Relaxed structures: Fm-3m Mg2Ge(111) on Fd-3m C(111)

4 cells of Mg2Ge(111) on 13 of C(111), with [1-10] along [3-41]; the film is strained by +1.1% and +1.1% in the plane and −0.4% along its normal. The learned potential PET-MAD placed the film on the substrate, for up to three pairs of terminations. DFT then relaxed up to 6 Å on each side of the interface, with the rest of the substrate held and the rest of the film rigid, and the same atoms of each slab alone.

The interface (182 C, 28 Ge, 13 H and 56 Mg atoms), relaxed in r2SCAN+rVV10:
279
Lattice="-2.5165 8.7173 0 -6.2911 -6.5379 0 0 0 51.84" pbc="T T F"
H -6.29 -3.632 6.562
H -3.773 -3.632 6.562
H -7.548 -1.453 6.562
H -5.031 -1.453 6.562
H -2.515 -1.453 6.562
H -6.29 0.726 6.562
H -3.773 0.726 6.562
H -1.257 0.726 6.562
H -7.548 2.905 6.562
H -5.031 2.905 6.562
H -2.515 2.905 6.562
H -3.773 5.085 6.562
H -2.515 7.264 6.562
C -6.291 -3.633 7.662
C -3.774 -3.633 7.662
C -7.549 -1.453 7.662
C -5.032 -1.453 7.662
C -2.516 -1.453 7.662
C -6.291 0.726 7.662
C -3.774 0.726 7.662
C -1.258 0.726 7.662
C -7.549 2.905 7.662
C -5.032 2.905 7.662
C -2.516 2.905 7.662
C -3.774 5.085 7.662
C -2.516 7.264 7.662
C -6.291 -5.086 8.146
C -5.032 -2.906 8.146
C -6.291 -0.727 8.146
C -3.774 -0.727 8.146
C -1.258 -0.727 8.146
C -7.549 1.452 8.146
C -5.032 1.452 8.146
C -2.516 1.452 8.146
C -6.29 3.632 8.146
C -3.774 3.632 8.146
C -1.258 3.632 8.146
C -5.032 5.811 8.146
C -2.516 5.811 8.146
C -6.291 -5.085 9.688
C -5.033 -2.906 9.688
C -6.291 -0.727 9.688
C -3.775 -0.727 9.688
C -1.258 -0.727 9.688
C -7.549 1.453 9.688
C -5.033 1.453 9.688
C -2.516 1.453 9.688
C -6.291 3.632 9.688
C -3.775 3.632 9.688
C -1.258 3.632 9.688
C -5.033 5.811 9.688
C -2.516 5.811 9.688
C -5.033 -4.359 10.201
C -6.291 -2.18 10.201
C -3.774 -2.18 10.201
C -7.549 0 10.201
C -5.033 0 10.201
C -2.516 0 10.201
C 0 -0.001 10.201
C -6.291 2.179 10.201
C -3.774 2.179 10.201
C -1.258 2.179 10.201
C -5.033 4.358 10.201
C -2.516 4.358 10.201
C -3.774 6.538 10.201
C -5.033 -4.359 11.739
C -6.291 -2.179 11.739
C -3.775 -2.179 11.739
C -7.549 0 11.739
C -5.033 0 11.739
C -2.517 0 11.739
C 0 0 11.739
C -6.291 2.179 11.739
C -3.775 2.179 11.739
C -1.258 2.179 11.739
C -5.033 4.359 11.739
C -2.517 4.359 11.739
C -3.775 6.538 11.739
C -6.291 -3.632 12.252
C -3.775 -3.632 12.252
C -7.549 -1.453 12.252
C -5.033 -1.453 12.252
C -2.517 -1.453 12.252
C -6.291 0.726 12.252
C -3.775 0.726 12.252
C -1.258 0.726 12.252
C -7.549 2.906 12.252
C -5.033 2.906 12.252
C -2.517 2.906 12.252
C -3.775 5.085 12.252
C -2.517 7.264 12.252
C -6.291 -3.632 13.793
C -3.775 -3.632 13.793
C -7.549 -1.453 13.793
C -5.033 -1.453 13.793
C -2.517 -1.453 13.793
C -6.291 0.726 13.793
C -3.775 0.726 13.793
C -1.258 0.726 13.793
C -7.549 2.906 13.793
C -5.033 2.906 13.793
C -2.517 2.906 13.793
C -3.775 5.085 13.793
C -2.517 7.264 13.793
C -6.291 -5.085 14.307
C -5.033 -2.906 14.307
C -6.291 -0.726 14.307
C -3.775 -0.726 14.307
C -1.258 -0.726 14.307
C -7.549 1.453 14.307
C -5.033 1.453 14.307
C -2.517 1.453 14.307
C -6.291 3.632 14.307
C -3.775 3.632 14.307
C -1.258 3.632 14.307
C -5.033 5.812 14.307
C -2.517 5.812 14.307
C -6.291 -5.085 15.848
C -5.033 -2.906 15.848
C -6.291 -0.726 15.848
C -3.775 -0.726 15.848
C -1.258 -0.726 15.848
C -7.549 1.453 15.848
C -5.033 1.453 15.848
C -2.517 1.453 15.848
C -6.291 3.632 15.848
C -3.775 3.632 15.848
C -1.258 3.632 15.848
C -5.033 5.812 15.848
C -2.517 5.812 15.848
C -5.033 -4.359 16.361
C -6.291 -2.179 16.361
C -3.775 -2.179 16.361
C -7.549 0 16.361
C -5.033 0 16.361
C -2.517 0 16.361
C 0 0 16.361
C -6.291 2.179 16.361
C -3.775 2.179 16.361
C -1.258 2.179 16.361
C -5.033 4.359 16.361
C -2.517 4.359 16.361
C -3.775 6.538 16.361
C -5.031 -4.363 17.895
C -6.288 -2.176 17.894
C -3.772 -2.178 17.91
C -7.546 0 17.908
C -5.034 -0.001 17.924
C -2.521 0.004 17.908
C -8.805 2.175 17.91
C -6.289 2.18 17.923
C -3.774 2.181 17.923
C -1.262 2.18 17.895
C -5.033 4.357 17.907
C -2.52 4.357 17.91
C -3.775 6.538 17.916
C -6.291 -3.632 18.365
C -3.779 -3.635 18.396
C -7.545 -1.457 18.395
C -5.028 -1.454 18.418
C -2.518 -1.447 18.414
C -6.295 0.725 18.425
C -3.773 0.727 18.426
C -1.257 0.732 18.393
C -7.551 2.9 18.418
C -5.032 2.912 18.426
C -2.517 2.91 18.421
C -3.777 5.082 18.415
C -2.512 7.262 18.417
C -6.291 -3.633 19.875
C -3.78 -3.639 19.97
C -7.541 -1.453 19.971
C -2.506 -1.452 20.005
C -6.282 0.72 20.026
C -3.772 0.736 20.026
C -1.262 0.733 19.968
C -5.044 2.906 20.025
C -3.782 5.094 20.001
C -2.522 7.254 20.004
C -5.037 -1.449 20.055
C -7.546 2.908 20.051
C -2.517 2.901 20.054
C -6.29 -5.053 20.405
C -5.063 -2.92 20.406
C -6.295 -0.732 20.423
C -1.255 -0.736 20.427
C -2.509 1.453 20.426
C -6.297 3.639 20.431
C -1.232 3.616 20.409
C -5.029 5.819 20.426
C -2.528 5.812 20.425
C -3.747 -0.718 20.503
C -7.558 1.426 20.501
C -5.032 1.456 20.476
C -3.795 3.654 20.502
Mg -3.676 -3.158 22.205
Mg -0.931 0.41 22.203
Mg -1.726 4.984 22.212
Ge -6.329 -3.61 22.272
Mg -5.054 1.465 22.569
Ge -3.38 -0.579 22.695
Ge -7.651 1.05 22.693
Ge -4.104 3.935 22.684
Mg -3.788 6.556 23.452
Mg -5.704 -1.11 23.711
Mg -2.5 2.158 23.716
Mg -6.946 3.321 23.719
Mg -3.174 -0.414 25.426
Mg -7.603 0.768 25.42
Mg -4.367 4.021 25.421
Mg -6.307 -3.626 25.471
Ge -3.79 6.544 26.348
Ge -5.706 -1.08 26.399
Ge -2.525 2.156 26.398
Ge -6.913 3.297 26.4
Mg -3.791 -2.902 27.296
Mg -0.645 0.367 27.296
Mg -5.049 1.456 27.296
Mg -1.903 4.725 27.296
Mg -5.678 -1.086 29.128
Mg -2.533 2.183 29.128
Mg -6.937 3.273 29.128
Mg -3.791 6.542 29.128
Ge -3.79 -2.902 30.036
Ge -0.645 0.367 30.036
Ge -5.049 1.456 30.036
Ge -1.903 4.725 30.036
Mg -6.307 -3.629 30.943
Mg -3.162 -0.36 30.943
Mg -7.566 0.73 30.943
Mg -4.42 3.999 30.943
Mg -3.791 -2.902 32.775
Mg -0.646 0.367 32.775
Mg -5.049 1.457 32.775
Mg -1.904 4.726 32.775
Ge -6.307 -3.629 33.683
Ge -3.161 -0.36 33.683
Ge -7.565 0.73 33.683
Ge -4.42 3.999 33.683
Mg -5.678 -1.086 34.59
Mg -2.533 2.183 34.59
Mg -6.936 3.273 34.59
Mg -3.791 6.541 34.59
Mg -6.308 -3.628 36.422
Mg -3.162 -0.359 36.422
Mg -7.566 0.73 36.422
Mg -4.42 3.999 36.422
Ge -5.678 -1.086 37.33
Ge -2.532 2.183 37.33
Ge -6.936 3.272 37.33
Ge -3.79 6.541 37.33
Mg -3.791 -2.902 38.237
Mg -0.645 0.367 38.237
Mg -5.049 1.456 38.237
Mg -1.903 4.725 38.237
Mg -5.678 -1.086 40.069
Mg -2.533 2.183 40.069
Mg -6.937 3.273 40.069
Mg -3.791 6.542 40.069
Ge -3.79 -2.902 40.958
Ge -0.645 0.367 40.958
Ge -5.049 1.456 40.958
Ge -1.903 4.725 40.958
Mg -6.306 -3.629 41.892
Mg -3.16 -0.36 41.892
Mg -7.564 0.73 41.892
Mg -4.418 3.999 41.892
Mg -3.791 -2.901 43.687
Mg -0.645 0.368 43.687
Mg -5.049 1.458 43.687
Mg -1.903 4.727 43.687
Ge -6.308 -3.63 44.68
Ge -3.163 -0.361 44.68
Ge -7.567 0.729 44.68
Ge -4.421 3.998 44.68
Mg -5.679 -1.084 45.349
Mg -2.534 2.185 45.349
Mg -6.937 3.274 45.349
Mg -3.792 6.543 45.349

The strained slab of Fm-3m Mg2Ge(111) alone (28 Ge and 56 Mg atoms), relaxed in r2SCAN+rVV10:
84
Lattice="-2.5165 8.7173 0 -6.2911 -6.5379 0 0 0 38.4" pbc="T T F"
Mg -3.785 -2.897 7.52
Mg -0.639 0.372 7.52
Mg -5.043 1.462 7.52
Mg -1.897 4.731 7.52
Ge -6.301 -3.625 8.181
Ge -3.156 -0.356 8.181
Ge -7.56 0.734 8.181
Ge -4.414 4.003 8.181
Mg -5.672 -1.082 9.177
Mg -2.527 2.186 9.176
Mg -6.93 3.276 9.176
Mg -3.785 6.545 9.176
Mg -6.3 -3.62 10.98
Mg -3.154 -0.351 10.98
Mg -7.558 0.739 10.98
Mg -4.412 4.008 10.98
Ge -5.67 -1.077 11.907
Ge -2.525 2.192 11.907
Ge -6.929 3.281 11.907
Ge -3.783 6.55 11.906
Mg -3.783 -2.892 12.816
Mg -0.637 0.377 12.816
Mg -5.041 1.467 12.816
Mg -1.895 4.735 12.816
Mg -5.67 -1.076 14.648
Mg -2.525 2.193 14.648
Mg -6.929 3.283 14.648
Mg -3.783 6.552 14.648
Ge -3.782 -2.892 15.555
Ge -0.637 0.377 15.555
Ge -5.04 1.466 15.555
Ge -1.895 4.735 15.555
Mg -6.299 -3.619 16.463
Mg -3.154 -0.35 16.463
Mg -7.557 0.74 16.463
Mg -4.412 4.009 16.463
Mg -3.783 -2.892 18.295
Mg -0.638 0.377 18.295
Mg -5.041 1.467 18.295
Mg -1.896 4.736 18.295
Ge -6.299 -3.619 19.203
Ge -3.153 -0.35 19.203
Ge -7.557 0.74 19.203
Ge -4.411 4.009 19.203
Mg -5.67 -1.076 20.11
Mg -2.524 2.193 20.11
Mg -6.928 3.283 20.11
Mg -3.783 6.552 20.11
Mg -6.3 -3.618 21.942
Mg -3.154 -0.349 21.942
Mg -7.558 0.741 21.942
Mg -4.412 4.01 21.942
Ge -5.67 -1.076 22.85
Ge -2.524 2.193 22.85
Ge -6.928 3.282 22.85
Ge -3.782 6.551 22.85
Mg -3.783 -2.892 23.757
Mg -0.637 0.377 23.757
Mg -5.041 1.467 23.757
Mg -1.895 4.735 23.757
Mg -5.67 -1.076 25.589
Mg -2.525 2.193 25.589
Mg -6.929 3.283 25.589
Mg -3.783 6.552 25.589
Ge -3.782 -2.892 26.478
Ge -0.637 0.377 26.478
Ge -5.041 1.466 26.478
Ge -1.895 4.735 26.478
Mg -6.298 -3.619 27.412
Mg -3.152 -0.35 27.412
Mg -7.556 0.74 27.412
Mg -4.41 4.009 27.412
Mg -3.783 -2.891 29.206
Mg -0.637 0.378 29.206
Mg -5.041 1.468 29.206
Mg -1.895 4.737 29.206
Ge -6.3 -3.619 30.2
Ge -3.155 -0.35 30.2
Ge -7.559 0.739 30.2
Ge -4.413 4.008 30.2
Mg -5.671 -1.074 30.868
Mg -2.526 2.195 30.868
Mg -6.929 3.284 30.868
Mg -3.784 6.553 30.868
